Relaxed surfaces of MgAg2Cd (Fm-3m)

Miller indices refer to the conventional cell with roughly a = 6.6 Å. A slab's termination, or an adsorbate's site, needn't be the most stable one. Unless it was free, the lattice is the bulk crystal's, which may come from another functional.

A (110) slab (8 Ag, 4 Cd and 4 Mg atoms), relaxed in r2SCAN:
16
Lattice="4.6953 0 0 0 6.6401 0 0 0 21.4429" pbc="T T F"
Cd 0 3.32 7.047
Mg 0 0 7.136
Ag 2.348 1.719 7.341
Ag 2.348 4.922 7.341
Ag 0 1.677 9.455
Ag 0 4.963 9.455
Cd 2.348 0 9.607
Mg 2.348 3.32 9.672
Mg 0 0 11.771
Cd 0 3.32 11.835
Ag 2.348 1.643 11.987
Ag 2.348 4.997 11.987
Ag 0 1.601 14.102
Ag 0 5.039 14.102
Mg 2.348 3.32 14.306
Cd 2.348 0 14.396

A (110) slab with H added as an adsorbate (16 Ag, 8 Cd, 1 H and 8 Mg atoms), relaxed in r2SCAN with the first 16 atoms held:
33
Lattice="4.6953 6.6401 0 -4.6953 6.6401 0 0 0 21.4429" pbc="T T F"
Cd 0 3.32 5.797
Cd 0 9.96 5.797
Mg 0 0 5.886
Mg 0 6.64 5.886
Ag -2.348 4.922 6.091
Ag 2.348 4.922 6.091
Ag -2.348 8.359 6.091
Ag 2.348 8.359 6.091
Ag 0 1.677 8.205
Ag 0 4.963 8.205
Ag 0 8.317 8.205
Ag 0 11.603 8.205
Mg -2.348 3.32 8.422
Mg 2.348 3.32 8.422
Cd -2.348 6.64 8.357
Cd 2.348 6.64 8.357
Cd -0.018 3.32 10.541
Mg -0.018 6.631 10.577
Mg 4.677 6.649 10.577
Cd -0.014 9.96 10.624
Ag -2.356 4.982 10.787
Ag 2.314 4.976 10.771
Ag -2.381 8.304 10.771
Ag 2.339 8.298 10.787
Ag -0.014 1.625 12.944
Ag -0.014 5.016 12.944
Ag 0.021 8.211 12.934
Ag 0.021 11.71 12.934
Mg -2.288 9.96 13.108
Cd 2.345 6.605 13.19
Cd -2.35 6.675 13.19
Mg 2.318 9.96 13.152
H -0.401 3.32 13.799

A (110) slab with H added as an adsorbate (16 Ag, 8 Cd, 1 H and 8 Mg atoms), relaxed in r2SCAN with the first 16 atoms held:
33
Lattice="4.6953 6.6401 0 -4.6953 6.6401 0 0 0 21.4429" pbc="T T F"
Cd 0 3.32 5.797
Cd 0 9.96 5.797
Mg 0 0 5.886
Mg 0 6.64 5.886
Ag -2.348 4.922 6.091
Ag 2.348 4.922 6.091
Ag -2.348 8.359 6.091
Ag 2.348 8.359 6.091
Ag 0 1.677 8.205
Ag 0 4.963 8.205
Ag 0 8.317 8.205
Ag 0 11.603 8.205
Mg -2.348 3.32 8.422
Mg 2.348 3.32 8.422
Cd -2.348 6.64 8.357
Cd 2.348 6.64 8.357
Cd 0 3.32 10.548
Mg 0 6.648 10.574
Cd 0 9.96 10.612
Mg 0 13.273 10.574
Ag -2.33 4.979 10.776
Ag 2.33 4.979 10.776
Ag -2.365 8.301 10.776
Ag 2.365 8.301 10.776
Ag 0 1.571 12.93
Ag 0 5.069 12.93
Ag 0 8.26 12.936
Ag 0 11.66 12.936
Mg -2.313 3.32 13.123
Mg 2.313 3.32 13.123
Cd -2.348 6.64 13.18
Cd 2.348 6.64 13.18
H 0 3.32 13.753

A (110) slab with H added as an adsorbate (16 Ag, 8 Cd, 1 H and 8 Mg atoms), relaxed in r2SCAN with the first 16 atoms held:
33
Lattice="4.6953 6.6401 0 -4.6953 6.6401 0 0 0 21.4429" pbc="T T F"
Cd 0 3.32 5.797
Cd 0 9.96 5.797
Mg 0 0 5.886
Mg 0 6.64 5.886
Ag -2.348 4.922 6.091
Ag 2.348 4.922 6.091
Ag -2.348 8.359 6.091
Ag 2.348 8.359 6.091
Ag 0 1.677 8.205
Ag 0 4.963 8.205
Ag 0 8.317 8.205
Ag 0 11.603 8.205
Mg -2.348 3.32 8.422
Mg 2.348 3.32 8.422
Cd -2.348 6.64 8.357
Cd 2.348 6.64 8.357
Mg 0.026 6.637 10.531
Cd 0.023 3.327 10.596
Cd 0.013 9.974 10.632
Mg 0.004 13.263 10.592
Ag -2.311 5.006 10.712
Ag 2.382 4.999 10.831
Ag -2.341 8.263 10.774
Ag 2.353 8.304 10.795
Ag -0.027 1.67 12.917
Ag 0.02 5.055 12.865
Ag -0.014 8.191 12.901
Ag -0.064 11.642 12.995
Mg 2.318 9.985 13.136
Mg 2.326 3.296 13.16
Cd -2.374 6.67 13.203
Cd 2.354 6.662 13.253
H -3.263 4.928 14.072

A (110) slab with H added as an adsorbate (16 Ag, 8 Cd, 1 H and 8 Mg atoms), relaxed in r2SCAN with the first 16 atoms held:
33
Lattice="4.6953 6.6401 0 -4.6953 6.6401 0 0 0 21.4429" pbc="T T F"
Cd 0 3.32 5.797
Cd 0 9.96 5.797
Mg 0 0 5.886
Mg 0 6.64 5.886
Ag -2.348 4.922 6.091
Ag 2.348 4.922 6.091
Ag -2.348 8.359 6.091
Ag 2.348 8.359 6.091
Ag 0 1.677 8.205
Ag 0 4.963 8.205
Ag 0 8.317 8.205
Ag 0 11.603 8.205
Mg -2.348 3.32 8.422
Mg 2.348 3.32 8.422
Cd -2.348 6.64 8.357
Cd 2.348 6.64 8.357
Cd 0.002 3.318 10.551
Mg -4.678 6.64 10.565
Mg -0.014 6.64 10.566
Cd 0.002 9.962 10.551
Ag 2.348 5.007 10.739
Ag 2.348 8.274 10.739
Ag -2.345 5.049 10.894
Ag -2.345 8.231 10.894
Ag -0.02 1.662 12.861
Ag 0.027 4.976 12.859
Ag 0.027 8.304 12.859
Ag -0.02 11.618 12.861
Mg 2.353 3.356 13.134
Mg 2.353 9.924 13.134
Cd 2.349 6.64 13.186
Cd -2.336 6.64 13.322
H -2.441 6.64 15.045

A (110) slab with CO added as an adsorbate (16 Ag, 1 C, 8 Cd, 8 Mg and 1 O atoms), relaxed in r2SCAN with the first 16 atoms held:
34
Lattice="4.6953 6.6401 0 -4.6953 6.6401 0 0 0 21.4429" pbc="T T F"
Cd 0 3.32 5.797
Cd 0 9.96 5.797
Mg 0 0 5.886
Mg 0 6.64 5.886
Ag -2.348 4.922 6.091
Ag 2.348 4.922 6.091
Ag -2.348 8.359 6.091
Ag 2.348 8.359 6.091
Ag 0 1.677 8.205
Ag 0 4.963 8.205
Ag 0 8.317 8.205
Ag 0 11.603 8.205
Mg -2.348 3.32 8.422
Mg 2.348 3.32 8.422
Cd -2.348 6.64 8.357
Cd 2.348 6.64 8.357
Mg 0 0 10.522
Mg 0 6.64 10.522
Cd -0.003 3.32 10.617
Cd 0.003 9.96 10.618
Ag -2.348 5.005 10.821
Ag 2.348 5.002 10.758
Ag -2.348 8.277 10.758
Ag 2.348 8.276 10.822
Ag 0.005 1.572 12.884
Ag 0.004 5.067 12.884
Ag -0.004 8.211 12.884
Ag -0.004 11.708 12.884
Mg -2.347 3.319 13.141
Mg 2.348 3.32 13.107
Cd 2.348 6.615 13.229
Cd -2.348 6.664 13.229
C 2.331 9.981 15.366
O 2.32 9.997 16.498

A (110) slab with CO added as an adsorbate (16 Ag, 1 C, 8 Cd, 8 Mg and 1 O atoms), relaxed in r2SCAN with the first 16 atoms held:
34
Lattice="4.6953 6.6401 0 -4.6953 6.6401 0 0 0 21.4429" pbc="T T F"
Cd 0 3.32 5.797
Cd 0 9.96 5.797
Mg 0 0 5.886
Mg 0 6.64 5.886
Ag -2.348 4.922 6.091
Ag 2.348 4.922 6.091
Ag -2.348 8.359 6.091
Ag 2.348 8.359 6.091
Ag 0 1.677 8.205
Ag 0 4.963 8.205
Ag 0 8.317 8.205
Ag 0 11.603 8.205
Mg -2.348 3.32 8.422
Mg 2.348 3.32 8.422
Cd -2.348 6.64 8.357
Cd 2.348 6.64 8.357
Mg 0 6.654 10.54
Mg 0 0.034 10.611
Cd 0 3.285 10.649
Cd 0 9.962 10.605
Ag -2.342 5.001 10.709
Ag 2.342 5.001 10.709
Ag -2.356 8.277 10.805
Ag 2.356 8.277 10.805
Ag 0 5.046 12.888
Ag 0 8.241 12.91
Ag 0 11.679 12.92
Ag 0 1.603 13.035
Mg -2.303 10.007 13.065
Mg 2.303 10.007 13.065
Cd -2.323 6.594 13.176
Cd 2.323 6.594 13.176
C 0 1.963 15.144
O 0 2.04 16.279
